Relaxed structures from a DFT study of these cases:
- SiH3Cl adsorbed on amorphous SiO2 with 4.1 OH per nm²
- the reaction O-H* + SiH3Cl → O-SiH3* + HCl on amorphous SiO2 with 4.1 OH per nm²
- the reaction O-H* + SiH3Cl → O-SiH2Cl* + H2 on amorphous SiO2 with 4.1 OH per nm²

They can include metastable forms and reference structures, such as a clean host or a free molecule. Learned potentials proposed many of the starting structures, and made any amorphous part.

A slab (ClH15O60Si30), relaxed in r2SCAN+rVV10 with the first 34 atoms held:
106
Lattice="12.0481 0 0 -0.1842 12.0409 0 0 0 27.5" pbc="T T F"
H 6.495 8.504 6
H 1.397 2.37 6.221
H 5.891 4.253 6.189
H 11.44 11.547 6.236
O 0.269 11.59 6.618
O 0.771 2.226 6.933
O 8.161 3.645 7.092
H 10.634 4.226 7.212
Si 6.606 3.958 7.436
Si 6.571 8.685 7.449
Si 0.771 0.764 7.654
O 7.192 10.182 7.744
H 2.94 4.14 7.884
Si 9.444 3.98 8.027
O 5.941 2.668 8.148
O 7.549 7.546 8.092
O 5.076 8.57 8.086
O 2.237 0.405 8.21
O 6.488 5.182 8.481
O 9.145 0.083 8.704
O 11.695 0.874 8.784
O 9.067 5.368 8.81
O 3.884 10.753 8.875
O 9.703 2.679 8.951
Si 7.654 6.183 8.968
Si 7.948 10.878 9
Si 3.326 0.06 9.346
Si 10.2 1.178 9.301
Si 4.285 9.267 9.312
O 8.806 9.659 9.647
O 2.968 8.441 9.835
O 6.863 11.426 10.101
O 5.329 9.28 10.562
O 2.308 11.819 10.685
Si 3.011 4.294 9.331
O 3.005 5.89 9.462
O 4.472 1.164 9.66
Si 5.365 2.516 9.67
O 4.382 3.747 9.988
O 1.801 3.592 10.154
O 7.319 6.421 10.535
Si 2.846 7.021 10.573
O 6.528 2.625 10.811
O 10.346 1.092 10.903
Si 9.202 9.473 11.213
O 1.404 6.793 11.284
O 10.69 9.994 11.486
O 11.728 3.269 11.559
O 4.134 7.028 11.575
Si 1.297 3.313 11.671
O 9.001 7.96 11.717
Si 7.108 11.486 11.705
O 9.042 3.175 11.783
Si 10.451 2.354 11.923
Si 4.959 8.401 11.91
O 7.955 0.861 12.046
Si 7.606 2.435 12.013
Si 7.655 7.083 11.962
Si 2.017 0.288 12.142
O 8.187 10.363 12.101
O 1.957 1.921 12.217
O 0.339 11.792 12.368
O 6.405 7.991 12.494
O 1.689 4.58 12.638
O 5.869 11.303 12.728
Si 1.179 6.127 12.753
Si 11.434 10.577 12.796
O 3.966 9.253 12.85
O 7.943 6.04 13.159
O 0.243 9.32 13.34
O 2.776 11.629 13.264
O 10.719 1.813 13.412
O 11.716 6.158 13.363
O 7.124 2.764 13.524
O 1.97 7.19 13.713
O 10.367 11.214 13.86
Si 3.375 10.283 13.954
H 4.706 5.689 14.237
Si 1.177 8.473 14.361
Si 5.961 11.263 14.379
Si 10.301 0.673 14.479
H 8.029 10.404 14.541
Si 8.25 6.434 14.715
O 8.753 0.959 14.83
O 9.699 7.181 14.756
O 6.235 0.717 14.943
Si 7.378 1.852 14.874
Si 11.206 6.631 14.852
O 2.285 9.514 14.883
O 7.135 10.241 14.866
O 4.582 10.664 14.939
H 7.012 8.288 15.138
O 7.086 7.344 15.355
O 0.15 7.795 15.422
O 8.381 5.08 15.608
Si 4.359 5.897 15.658
O 11.235 0.735 15.795
O 11.159 5.364 15.88
Cl 2.594 4.83 16.013
H 9.274 4.938 15.96
H 4.082 7.313 15.963
H 7.535 3.693 16.069
O 7.286 2.756 16.186
H -0.046 5.041 16.214
H 11.018 1.361 16.487
H 5.356 5.306 16.568

A slab (ClH15O60Si30), relaxed in r2SCAN+rVV10 with the first 34 atoms held:
106
Lattice="12.0481 0 0 -0.1842 12.0409 0 0 0 27.5" pbc="T T F"
H 6.495 8.504 6
H 1.397 2.37 6.221
H 5.891 4.253 6.189
H 11.44 11.547 6.236
O 0.269 11.59 6.618
O 0.771 2.226 6.933
O 8.161 3.645 7.092
H 10.634 4.226 7.212
Si 6.606 3.958 7.436
Si 6.571 8.685 7.449
Si 0.771 0.764 7.654
O 7.192 10.182 7.744
H 2.94 4.14 7.884
Si 9.444 3.98 8.027
O 5.941 2.668 8.148
O 7.549 7.546 8.092
O 5.076 8.57 8.086
O 2.237 0.405 8.21
O 6.488 5.182 8.481
O 9.145 0.083 8.704
O 11.695 0.874 8.784
O 9.067 5.368 8.81
O 3.884 10.753 8.875
O 9.703 2.679 8.951
Si 7.654 6.183 8.968
Si 7.948 10.878 9
Si 3.326 0.06 9.346
Si 10.2 1.178 9.301
Si 4.285 9.267 9.312
O 8.806 9.659 9.647
O 2.968 8.441 9.835
O 6.863 11.426 10.101
O 5.329 9.28 10.562
O 2.308 11.819 10.685
Si 3.012 4.291 9.331
O 2.995 5.886 9.471
O 4.47 1.165 9.662
Si 5.366 2.516 9.67
O 4.385 3.749 9.988
O 1.807 3.572 10.148
O 7.32 6.418 10.535
Si 2.844 7.023 10.577
O 6.53 2.623 10.81
O 10.362 1.101 10.902
Si 9.199 9.469 11.214
O 1.401 6.803 11.291
O 10.687 9.987 11.493
O 11.734 3.285 11.563
O 4.131 7.03 11.578
Si 1.302 3.312 11.668
O 9.002 7.955 11.712
Si 7.114 11.491 11.704
O 9.047 3.183 11.774
Si 10.457 2.366 11.919
Si 4.962 8.4 11.91
O 7.978 0.861 12.025
Si 7.616 2.433 12.005
Si 7.656 7.079 11.965
Si 2.008 0.279 12.14
O 8.178 10.356 12.1
O 1.946 1.913 12.223
O 0.337 11.775 12.384
O 6.407 7.993 12.491
O 1.719 4.581 12.623
O 5.874 11.338 12.733
Si 1.191 6.123 12.755
O 3.972 9.264 12.844
Si 11.421 10.565 12.812
O 7.943 6.044 13.166
O 2.775 11.635 13.268
O 10.724 1.826 13.409
O 11.736 6.122 13.38
O 0.228 9.307 13.363
O 7.137 2.749 13.518
O 1.977 7.178 13.724
O 10.342 11.21 13.857
Si 3.377 10.282 13.952
H 4.007 2.581 14.271
Si 1.181 8.46 14.371
Si 5.963 11.283 14.383
Si 10.315 0.681 14.476
H 8.036 10.443 14.556
Si 8.255 6.45 14.723
O 9.718 7.178 14.743
O 8.754 0.931 14.814
Si 7.402 1.851 14.874
Si 11.213 6.612 14.861
O 2.287 9.513 14.879
O 7.141 10.271 14.869
O 4.58 10.683 14.935
O 6.224 0.739 14.964
H 7.045 8.323 15.146
O 7.127 7.384 15.37
O 0.167 7.767 15.435
Si 3.503 2.332 15.633
O 8.379 5.091 15.613
Cl 1.543 3.104 15.658
O 11.232 0.786 15.795
H 11.897 1.48 15.852
O 11.125 5.354 15.896
H 3.354 0.903 15.951
H 9.272 4.945 15.964
H 7.559 3.703 16.059
O 7.292 2.768 16.173
H 11.93 4.907 16.175
H 4.253 3.073 16.661

A slab (ClH15O60Si30), relaxed in r2SCAN+rVV10 with the first 34 atoms held:
106
Lattice="12.0481 0 0 -0.1842 12.0409 0 0 0 27.5" pbc="T T F"
H 6.495 8.504 6
H 1.397 2.37 6.221
H 5.891 4.253 6.189
H 11.44 11.547 6.236
O 0.269 11.59 6.618
O 0.771 2.226 6.933
O 8.161 3.645 7.092
H 10.634 4.226 7.212
Si 6.606 3.958 7.436
Si 6.571 8.685 7.449
Si 0.771 0.764 7.654
O 7.192 10.182 7.744
H 2.94 4.14 7.884
Si 9.444 3.98 8.027
O 5.941 2.668 8.148
O 7.549 7.546 8.092
O 5.076 8.57 8.086
O 2.237 0.405 8.21
O 6.488 5.182 8.481
O 9.145 0.083 8.704
O 11.695 0.874 8.784
O 9.067 5.368 8.81
O 3.884 10.753 8.875
O 9.703 2.679 8.951
Si 7.654 6.183 8.968
Si 7.948 10.878 9
Si 3.326 0.06 9.346
Si 10.2 1.178 9.301
Si 4.285 9.267 9.312
O 8.806 9.659 9.647
O 2.968 8.441 9.835
O 6.863 11.426 10.101
O 5.329 9.28 10.562
O 2.308 11.819 10.685
Si 3.014 4.295 9.329
O 3.01 5.891 9.459
O 4.471 1.164 9.66
Si 5.366 2.516 9.67
O 4.384 3.748 9.988
O 1.804 3.592 10.151
O 7.32 6.422 10.535
Si 2.847 7.02 10.571
O 6.527 2.624 10.813
O 10.35 1.097 10.902
Si 9.198 9.475 11.214
O 1.404 6.789 11.278
O 11.729 3.28 11.549
O 10.682 10.002 11.496
O 4.133 7.027 11.576
Si 1.297 3.314 11.667
O 9.001 7.961 11.717
Si 7.107 11.489 11.705
O 9.04 3.181 11.776
Si 10.452 2.366 11.914
Si 4.959 8.4 11.909
O 7.962 0.861 12.038
Si 7.608 2.434 12.013
Si 7.657 7.082 11.962
Si 2.013 0.288 12.141
O 8.18 10.361 12.103
O 1.952 1.92 12.214
O 0.335 11.792 12.373
O 6.404 7.989 12.495
O 1.693 4.579 12.636
Si 1.181 6.125 12.748
O 5.866 11.312 12.727
O 3.966 9.254 12.85
Si 11.427 10.582 12.807
O 7.949 6.038 13.157
O 2.773 11.628 13.263
O 10.723 1.832 13.404
O 11.721 6.152 13.361
O 0.232 9.322 13.351
O 7.132 2.755 13.527
O 1.971 7.194 13.702
O 10.367 11.222 13.879
Si 3.373 10.282 13.953
H 4.833 5.58 14.287
Si 1.175 8.468 14.36
Si 5.959 11.263 14.378
Si 10.31 0.702 14.473
H 8.016 10.389 14.495
Si 8.258 6.424 14.716
O 8.754 0.937 14.819
O 9.705 7.176 14.759
O 6.237 0.713 14.95
Si 7.385 1.843 14.878
Si 11.21 6.618 14.853
O 2.28 9.514 14.881
O 7.134 10.237 14.855
O 4.578 10.665 14.938
H 7.01 8.273 15.133
O 7.093 7.332 15.36
O 0.154 7.784 15.423
O 8.387 5.068 15.604
O 11.272 0.947 15.75
Si 4.412 5.9 15.667
H 4.12 7.336 15.839
H 9.288 4.904 15.928
O 11.142 5.347 15.87
Cl 2.632 4.858 16.011
H 7.549 3.68 16.079
H 11.96 4.913 16.13
O 7.287 2.746 16.188
H 11.205 0.369 16.511
H 5.36 5.393 16.674

A slab (ClH15O60Si30), relaxed in r2SCAN+rVV10 with the first 34 atoms held:
106
Lattice="12.0481 0 0 -0.1842 12.0409 0 0 0 27.5" pbc="T T F"
H 6.495 8.504 6
H 1.397 2.37 6.221
H 5.891 4.253 6.189
H 11.44 11.547 6.236
O 0.269 11.59 6.618
O 0.771 2.226 6.933
O 8.161 3.645 7.092
H 10.634 4.226 7.212
Si 6.606 3.958 7.436
Si 6.571 8.685 7.449
Si 0.771 0.764 7.654
O 7.192 10.182 7.744
H 2.94 4.14 7.884
Si 9.444 3.98 8.027
O 5.941 2.668 8.148
O 7.549 7.546 8.092
O 5.076 8.57 8.086
O 2.237 0.405 8.21
O 6.488 5.182 8.481
O 9.145 0.083 8.704
O 11.695 0.874 8.784
O 9.067 5.368 8.81
O 3.884 10.753 8.875
O 9.703 2.679 8.951
Si 7.654 6.183 8.968
Si 7.948 10.878 9
Si 3.326 0.06 9.346
Si 10.2 1.178 9.301
Si 4.285 9.267 9.312
O 8.806 9.659 9.647
O 2.968 8.441 9.835
O 6.863 11.426 10.101
O 5.329 9.28 10.562
O 2.308 11.819 10.685
Si 3.017 4.298 9.329
O 3.027 5.894 9.453
O 4.472 1.163 9.66
Si 5.365 2.514 9.668
O 4.382 3.743 9.991
O 1.803 3.604 10.152
O 7.321 6.42 10.536
Si 2.856 7.018 10.57
O 6.532 2.62 10.802
O 10.35 1.095 10.903
Si 9.198 9.473 11.215
O 1.414 6.769 11.273
O 10.683 9.998 11.5
O 11.73 3.274 11.555
O 4.137 7.03 11.577
Si 1.297 3.314 11.666
O 9.001 7.961 11.715
Si 7.107 11.492 11.704
O 9.043 3.18 11.777
Si 10.452 2.36 11.92
Si 4.962 8.403 11.912
O 7.96 0.863 12.047
Si 7.608 2.438 12.005
Si 7.656 7.083 11.966
Si 2.01 0.282 12.14
O 8.179 10.363 12.103
O 1.953 1.917 12.208
O 0.336 11.785 12.378
O 6.409 7.999 12.492
O 1.699 4.566 12.651
Si 1.189 6.12 12.749
O 5.862 11.321 12.721
O 3.971 9.262 12.849
Si 11.421 10.579 12.815
O 7.941 6.046 13.166
O 11.725 6.14 13.35
O 2.773 11.634 13.268
O 10.719 1.825 13.411
O 0.218 9.32 13.374
O 7.114 2.778 13.508
O 1.971 7.19 13.701
O 10.35 11.232 13.868
Si 3.372 10.281 13.955
H 4.027 3.151 14.366
Si 1.174 8.459 14.368
Si 5.953 11.284 14.372
Si 10.287 0.693 14.483
H 8.013 10.402 14.472
Si 8.251 6.449 14.724
O 9.715 7.173 14.748
O 8.744 1.001 14.837
Si 11.209 6.599 14.843
O 6.214 0.743 14.931
Si 7.36 1.88 14.867
O 2.283 9.507 14.88
O 7.138 10.279 14.859
O 4.573 10.688 14.938
H 2.086 1.876 15.138
H 7.033 8.318 15.148
O 7.123 7.381 15.374
O 0.165 7.75 15.426
Si 3.172 2.802 15.517
O 8.373 5.09 15.614
O 11.224 0.755 15.799
O 11.135 5.312 15.842
H 9.276 4.927 15.932
H 7.509 3.723 16.064
H 11.963 4.86 16.05
O 7.229 2.791 16.17
Cl 2.257 4.564 16.163
H 11.024 1.402 16.476
H 3.954 2.289 16.657

A slab (ClH15O60Si30), relaxed in r2SCAN+rVV10 with the first 34 atoms held:
106
Lattice="12.0481 0 0 -0.1842 12.0409 0 0 0 27.5" pbc="T T F"
H 6.495 8.504 6
H 1.397 2.37 6.221
H 5.891 4.253 6.189
H 11.44 11.547 6.236
O 0.269 11.59 6.618
O 0.771 2.226 6.933
O 8.161 3.645 7.092
H 10.634 4.226 7.212
Si 6.606 3.958 7.436
Si 6.571 8.685 7.449
Si 0.771 0.764 7.654
O 7.192 10.182 7.744
H 2.94 4.14 7.884
Si 9.444 3.98 8.027
O 5.941 2.668 8.148
O 7.549 7.546 8.092
O 5.076 8.57 8.086
O 2.237 0.405 8.21
O 6.488 5.182 8.481
O 9.145 0.083 8.704
O 11.695 0.874 8.784
O 9.067 5.368 8.81
O 3.884 10.753 8.875
O 9.703 2.679 8.951
Si 7.654 6.183 8.968
Si 7.948 10.878 9
Si 3.326 0.06 9.346
Si 10.2 1.178 9.301
Si 4.285 9.267 9.312
O 8.806 9.659 9.647
O 2.968 8.441 9.835
O 6.863 11.426 10.101
O 5.329 9.28 10.562
O 2.308 11.819 10.685
Si 3.014 4.293 9.329
O 3.011 5.889 9.459
O 4.47 1.164 9.66
Si 5.365 2.514 9.667
O 4.383 3.745 9.99
O 1.804 3.587 10.148
O 7.321 6.422 10.535
Si 2.85 7.019 10.569
O 6.535 2.619 10.797
O 10.354 1.099 10.903
Si 9.196 9.474 11.216
O 1.403 6.791 11.271
O 10.676 10.011 11.51
O 11.734 3.28 11.561
O 4.133 7.025 11.574
Si 1.303 3.313 11.667
O 9.003 7.96 11.715
Si 7.105 11.487 11.705
O 9.043 3.177 11.778
Si 10.455 2.364 11.921
Si 4.96 8.398 11.909
O 7.961 0.858 12.043
Si 7.609 2.432 12.001
Si 7.657 7.081 11.966
Si 2.012 0.282 12.141
O 8.174 10.357 12.103
O 1.956 1.917 12.214
O 0.337 11.789 12.391
O 6.405 7.992 12.493
O 1.717 4.581 12.628
Si 1.184 6.125 12.738
O 5.86 11.31 12.722
O 3.96 9.255 12.841
Si 11.409 10.591 12.828
O 7.946 6.04 13.16
O 2.77 11.63 13.272
O 10.724 1.833 13.413
O 11.725 6.126 13.35
O 0.201 9.326 13.386
O 7.102 2.766 13.5
O 1.963 7.187 13.704
O 10.35 11.254 13.887
Si 3.368 10.273 13.951
H 4.074 2.604 14.268
Si 1.162 8.458 14.368
Si 5.953 11.265 14.374
Si 10.28 0.725 14.504
H 8.028 10.426 14.553
Si 8.256 6.421 14.723
O 8.73 1.004 14.84
Si 11.21 6.583 14.846
O 9.715 7.155 14.758
O 6.211 0.723 14.93
Si 7.342 1.872 14.863
O 2.274 9.505 14.877
O 7.132 10.258 14.866
O 4.573 10.664 14.935
H 7.031 8.278 15.157
O 7.121 7.34 15.381
O 0.159 7.742 15.427
Cl 1.556 2.99 15.612
Si 3.647 3.178 15.557
H 3.937 4.622 15.642
O 8.384 5.05 15.593
O 11.138 5.298 15.843
O 11.09 0.906 15.885
H -0.002 0.989 15.876
H 11.9 4.717 15.947
H 9.288 4.884 15.911
O 7.131 2.804 16.143
H 7.487 3.712 16.06
H 4.147 2.425 16.718

A slab (ClH15O60Si30), relaxed in r2SCAN+rVV10 with the first 34 atoms held:
106
Lattice="12.0481 0 0 -0.1842 12.0409 0 0 0 27.5" pbc="T T F"
H 6.495 8.504 6
H 1.397 2.37 6.221
H 5.891 4.253 6.189
H 11.44 11.547 6.236
O 0.269 11.59 6.618
O 0.771 2.226 6.933
O 8.161 3.645 7.092
H 10.634 4.226 7.212
Si 6.606 3.958 7.436
Si 6.571 8.685 7.449
Si 0.771 0.764 7.654
O 7.192 10.182 7.744
H 2.94 4.14 7.884
Si 9.444 3.98 8.027
O 5.941 2.668 8.148
O 7.549 7.546 8.092
O 5.076 8.57 8.086
O 2.237 0.405 8.21
O 6.488 5.182 8.481
O 9.145 0.083 8.704
O 11.695 0.874 8.784
O 9.067 5.368 8.81
O 3.884 10.753 8.875
O 9.703 2.679 8.951
Si 7.654 6.183 8.968
Si 7.948 10.878 9
Si 3.326 0.06 9.346
Si 10.2 1.178 9.301
Si 4.285 9.267 9.312
O 8.806 9.659 9.647
O 2.968 8.441 9.835
O 6.863 11.426 10.101
O 5.329 9.28 10.562
O 2.308 11.819 10.685
Si 3.018 4.295 9.329
O 3.022 5.892 9.45
O 4.472 1.163 9.66
Si 5.366 2.514 9.669
O 4.383 3.744 9.992
O 1.805 3.598 10.154
O 7.323 6.418 10.537
Si 2.856 7.017 10.565
O 6.534 2.619 10.802
O 10.351 1.094 10.903
Si 9.196 9.472 11.215
O 1.412 6.773 11.266
O 10.681 9.997 11.503
O 11.731 3.273 11.556
O 4.138 7.027 11.57
Si 1.299 3.309 11.667
O 9 7.96 11.716
Si 7.106 11.491 11.704
O 9.045 3.178 11.777
Si 10.453 2.359 11.919
Si 4.96 8.399 11.91
O 7.963 0.862 12.046
Si 7.609 2.436 12.006
Si 7.654 7.082 11.968
Si 2.013 0.279 12.142
O 8.178 10.362 12.103
O 1.95 1.913 12.214
O 0.337 11.781 12.377
O 6.406 7.997 12.491
O 1.698 4.567 12.648
Si 1.187 6.121 12.738
O 5.86 11.322 12.721
O 3.965 9.256 12.846
Si 11.421 10.578 12.816
O 7.941 6.053 13.175
O 11.723 6.135 13.342
O 2.77 11.624 13.269
O 10.721 1.823 13.411
O 0.214 9.318 13.379
O 7.12 2.772 13.51
O 1.965 7.184 13.7
O 10.356 11.238 13.871
Si 3.373 10.274 13.956
Si 1.173 8.455 14.369
Si 5.951 11.284 14.372
Si 10.286 0.699 14.486
H 8.02 10.423 14.472
H 3.554 2.509 14.55
Cl 4.704 5.166 14.556
Si 8.24 6.465 14.733
O 8.741 0.991 14.842
Si 11.21 6.593 14.834
O 9.717 7.165 14.758
O 6.214 0.74 14.935
Si 7.359 1.876 14.868
O 2.283 9.5 14.881
O 7.146 10.287 14.856
O 4.578 10.674 14.936
H 7.058 8.365 15.136
Si 3.572 3.696 15.427
O 7.136 7.429 15.373
O 0.166 7.739 15.426
H 2.186 4.218 15.588
O 8.338 5.113 15.637
O 11.213 0.815 15.808
O 11.139 5.297 15.829
H 9.238 4.929 15.946
H 11.931 4.774 15.973
H 7.48 3.732 16.054
O 7.24 2.79 16.171
H 10.819 1.175 16.603
H 4.128 3.379 16.756

A slab (H14O60Si30), relaxed in r2SCAN+rVV10 with the first 34 atoms held:
104
Lattice="12.0481 0 0 -0.1842 12.0409 0 0 0 27.5" pbc="T T F"
H 6.495 8.504 6
H 1.397 2.37 6.221
H 5.891 4.253 6.189
H 11.44 11.547 6.236
O 0.269 11.59 6.618
O 0.771 2.226 6.933
O 8.161 3.645 7.092
H 10.634 4.226 7.212
Si 6.606 3.958 7.436
Si 6.571 8.685 7.449
Si 0.771 0.764 7.654
O 7.192 10.182 7.744
H 2.94 4.14 7.884
Si 9.444 3.98 8.027
O 5.941 2.668 8.148
O 7.549 7.546 8.092
O 5.076 8.57 8.086
O 2.237 0.405 8.21
O 6.488 5.182 8.481
O 9.145 0.083 8.704
O 11.695 0.874 8.784
O 9.067 5.368 8.81
O 3.884 10.753 8.875
O 9.703 2.679 8.951
Si 7.654 6.183 8.968
Si 7.948 10.878 9
Si 3.326 0.06 9.346
Si 10.2 1.178 9.301
Si 4.285 9.267 9.312
O 8.806 9.659 9.647
O 2.968 8.441 9.835
O 6.863 11.426 10.101
O 5.329 9.28 10.562
O 2.308 11.819 10.685
Si 3.013 4.297 9.33
O 3.013 5.892 9.455
O 4.472 1.164 9.661
Si 5.363 2.516 9.668
O 4.384 3.748 9.988
O 1.807 3.593 10.157
O 7.322 6.426 10.533
Si 2.852 7.018 10.572
O 6.523 2.62 10.817
O 10.333 1.088 10.904
Si 9.203 9.47 11.212
O 1.411 6.782 11.277
O 11.732 3.258 11.549
O 10.688 10.001 11.485
O 4.141 7.023 11.57
Si 1.3 3.31 11.673
O 9.003 7.961 11.718
Si 7.105 11.481 11.702
O 9.039 3.174 11.77
Si 10.45 2.355 11.917
Si 4.963 8.395 11.909
Si 7.608 2.438 12.009
Si 7.66 7.078 11.968
Si 2.012 0.283 12.142
O 7.935 0.858 12.078
O 8.189 10.366 12.103
O 1.961 1.917 12.22
O 0.328 11.802 12.368
O 6.411 7.997 12.492
O 1.684 4.572 12.646
Si 1.167 6.122 12.746
O 5.855 11.28 12.708
O 3.962 9.246 12.847
Si 11.431 10.579 12.798
O 7.946 6.027 13.149
O 11.697 6.157 13.324
O 0.249 9.33 13.336
O 2.763 11.613 13.266
O 10.702 1.822 13.41
O 7.145 2.776 13.534
O 1.952 7.172 13.718
O 10.354 11.217 13.859
Si 3.358 10.262 13.954
Si 1.157 8.456 14.363
H 8 10.31 14.401
Si 5.953 11.222 14.353
Si 10.324 0.676 14.483
Si 8.249 6.375 14.728
Si 7.384 1.817 14.832
Si 11.21 6.574 14.841
O 9.702 7.117 14.775
O 7.144 10.229 14.84
O 6.247 0.684 14.912
O 8.783 0.995 14.889
O 2.276 9.492 14.886
O 4.571 10.657 14.934
H 7.028 8.246 15.144
O 7.113 7.311 15.376
O 0.115 7.787 15.404
O 8.464 5.034 15.58
O 11.291 0.727 15.773
H 7.785 4.384 15.818
O 11.395 5.294 15.789
O 7.19 2.797 16.116
H 11.253 1.519 16.318
H 10.276 3.181 16.703
H 7.043 2.389 16.972
Si 10.946 4.446 17.106
H 0.138 4.075 17.83
H 10.058 5.212 18.004

A slab (H12O60Si29), relaxed in r2SCAN+rVV10 with the first 34 atoms held:
101
Lattice="12.0481 0 0 -0.1842 12.0409 0 0 0 27.5" pbc="T T F"
H 6.495 8.504 6
H 1.397 2.37 6.221
H 5.891 4.253 6.189
H 11.44 11.547 6.235
O 0.269 11.591 6.618
O 0.771 2.226 6.933
O 8.161 3.645 7.092
H 10.633 4.226 7.212
Si 6.606 3.958 7.436
Si 6.571 8.685 7.449
Si 0.771 0.764 7.654
O 7.192 10.182 7.743
H 2.94 4.14 7.884
Si 9.444 3.98 8.027
O 5.941 2.668 8.148
O 7.549 7.546 8.092
O 5.076 8.57 8.086
O 2.237 0.405 8.21
O 6.488 5.182 8.481
O 9.145 0.083 8.704
O 11.695 0.874 8.784
O 9.067 5.368 8.81
O 3.884 10.753 8.875
O 9.703 2.679 8.951
Si 7.654 6.183 8.968
Si 7.948 10.878 9
Si 3.326 0.06 9.347
Si 10.2 1.178 9.301
Si 4.285 9.267 9.312
O 8.806 9.659 9.647
O 2.968 8.441 9.835
O 6.863 11.426 10.101
O 5.329 9.28 10.562
O 2.308 11.819 10.685
Si 3.009 4.294 9.329
O 2.997 5.889 9.466
O 4.47 1.167 9.662
Si 5.363 2.52 9.669
O 4.381 3.752 9.985
O 1.805 3.578 10.15
O 7.338 6.415 10.543
Si 2.843 7.022 10.575
O 6.524 2.647 10.81
O 10.356 1.092 10.9
Si 9.192 9.481 11.218
O 1.401 6.793 11.286
O 10.684 9.991 11.489
O 11.739 3.265 11.564
O 4.127 7.031 11.579
O 9.056 3.193 11.747
Si 1.306 3.301 11.669
O 9.002 7.97 11.732
Si 7.107 11.502 11.707
Si 10.454 2.359 11.911
Si 4.958 8.402 11.91
O 7.968 0.878 12.004
Si 7.624 2.45 11.989
Si 7.659 7.088 11.973
Si 2.009 0.279 12.138
O 8.177 10.373 12.102
O 1.96 1.911 12.224
O 0.329 11.786 12.342
O 6.404 7.998 12.481
O 1.708 4.565 12.634
Si 1.169 6.105 12.742
O 5.862 11.369 12.738
Si 11.456 10.553 12.788
O 3.978 9.26 12.86
O 7.936 6.079 13.202
O 11.703 6.115 13.338
O 0.275 9.294 13.311
O 2.742 11.608 13.271
O 10.69 1.813 13.405
O 7.188 2.773 13.517
O 1.957 7.136 13.736
O 10.434 11.182 13.894
Si 3.356 10.269 13.963
Si 1.161 8.43 14.361
Si 5.918 11.36 14.391
Si 10.319 0.646 14.457
O 8.73 0.8 14.733
Si 7.46 1.841 14.845
Si 8.146 6.519 14.765
Si 11.288 6.445 14.901
O 2.281 9.468 14.887
O 7.131 10.402 14.911
O 4.551 10.72 14.936
H 8.002 10.816 14.879
O 6.208 0.818 14.96
O 9.727 6.761 14.969
H 7.274 8.687 15.018
O 7.265 7.747 15.275
O 0.108 7.752 15.398
O 7.636 5.305 15.741
O 11.201 0.79 15.801
O 11.592 5.17 15.857
H 7.699 3.707 16.007
O 7.646 2.737 16.148
H 11.103 1.593 16.316
H 0.398 5.127 16.29
H 6.988 5.623 16.376

A slab (ClH13O60Si30), relaxed in r2SCAN+rVV10 with the first 34 atoms held:
104
Lattice="12.0481 0 0 -0.1842 12.0409 0 0 0 27.5" pbc="T T F"
H 6.495 8.504 6
H 1.397 2.37 6.221
H 5.891 4.253 6.189
H 11.44 11.547 6.235
O 0.269 11.591 6.618
O 0.771 2.226 6.933
O 8.161 3.645 7.092
H 10.633 4.226 7.212
Si 6.606 3.958 7.436
Si 6.571 8.685 7.449
Si 0.771 0.764 7.654
O 7.192 10.182 7.743
H 2.94 4.14 7.884
Si 9.444 3.98 8.027
O 5.941 2.668 8.148
O 7.549 7.546 8.092
O 5.076 8.57 8.086
O 2.237 0.405 8.21
O 6.488 5.182 8.481
O 9.145 0.083 8.704
O 11.695 0.874 8.784
O 9.067 5.368 8.81
O 3.884 10.753 8.875
O 9.703 2.679 8.951
Si 7.654 6.183 8.968
Si 7.948 10.878 9
Si 3.326 0.06 9.347
Si 10.2 1.178 9.301
Si 4.285 9.267 9.312
O 8.806 9.659 9.647
O 2.968 8.441 9.835
O 6.863 11.426 10.101
O 5.329 9.28 10.562
O 2.308 11.819 10.685
Si 3.008 4.292 9.331
O 2.996 5.888 9.458
O 4.473 1.166 9.663
Si 5.366 2.519 9.673
O 4.383 3.751 9.986
O 1.806 3.578 10.157
O 7.327 6.428 10.534
Si 2.847 7.018 10.571
O 6.52 2.64 10.832
O 10.328 1.079 10.903
Si 9.209 9.477 11.211
O 1.407 6.785 11.284
O 10.702 9.987 11.472
O 11.731 3.241 11.558
O 4.14 7.018 11.565
Si 1.299 3.294 11.673
O 9.006 7.97 11.722
Si 7.101 11.478 11.703
O 9.047 3.16 11.803
Si 10.455 2.332 11.931
Si 4.957 8.395 11.905
Si 7.603 2.44 12.03
Si 7.658 7.094 11.964
Si 2.019 0.273 12.146
O 7.918 0.861 12.07
O 8.203 10.379 12.099
O 1.962 1.906 12.227
O 0.341 11.776 12.364
O 6.407 8.008 12.481
O 1.685 4.56 12.643
Si 1.163 6.109 12.744
O 5.851 11.27 12.708
O 3.946 9.236 12.84
Si 11.452 10.546 12.788
O 7.941 6.06 13.161
O 11.699 6.133 13.34
O 0.261 9.286 13.318
O 2.767 11.606 13.273
O 10.734 1.776 13.413
O 7.16 2.765 13.569
O 1.959 7.138 13.732
O 10.394 11.176 13.865
Si 3.354 10.248 13.957
Si 1.159 8.427 14.366
Si 5.936 11.243 14.356
Si 10.337 0.636 14.482
H 8.037 10.485 14.528
Si 8.18 6.442 14.743
O 8.763 0.861 14.8
Si 7.413 1.767 14.849
O 6.202 0.714 14.895
Si 11.239 6.501 14.886
O 9.708 6.956 14.901
O 2.27 9.473 14.885
O 7.152 10.284 14.856
O 4.571 10.636 14.932
H 7.131 8.466 15.073
O 7.14 7.523 15.302
O 0.119 7.754 15.408
H 7.222 4.578 15.465
O 8.02 5.092 15.618
O 11.238 0.813 15.804
O 11.392 5.218 15.857
H 0.209 4.837 16.018
O 7.406 2.622 16.212
H 10.802 0.826 16.664
H 9.842 3.364 16.66
Si 8.577 2.999 17.302
Cl 9.019 1.244 18.331
H 8.037 3.945 18.282
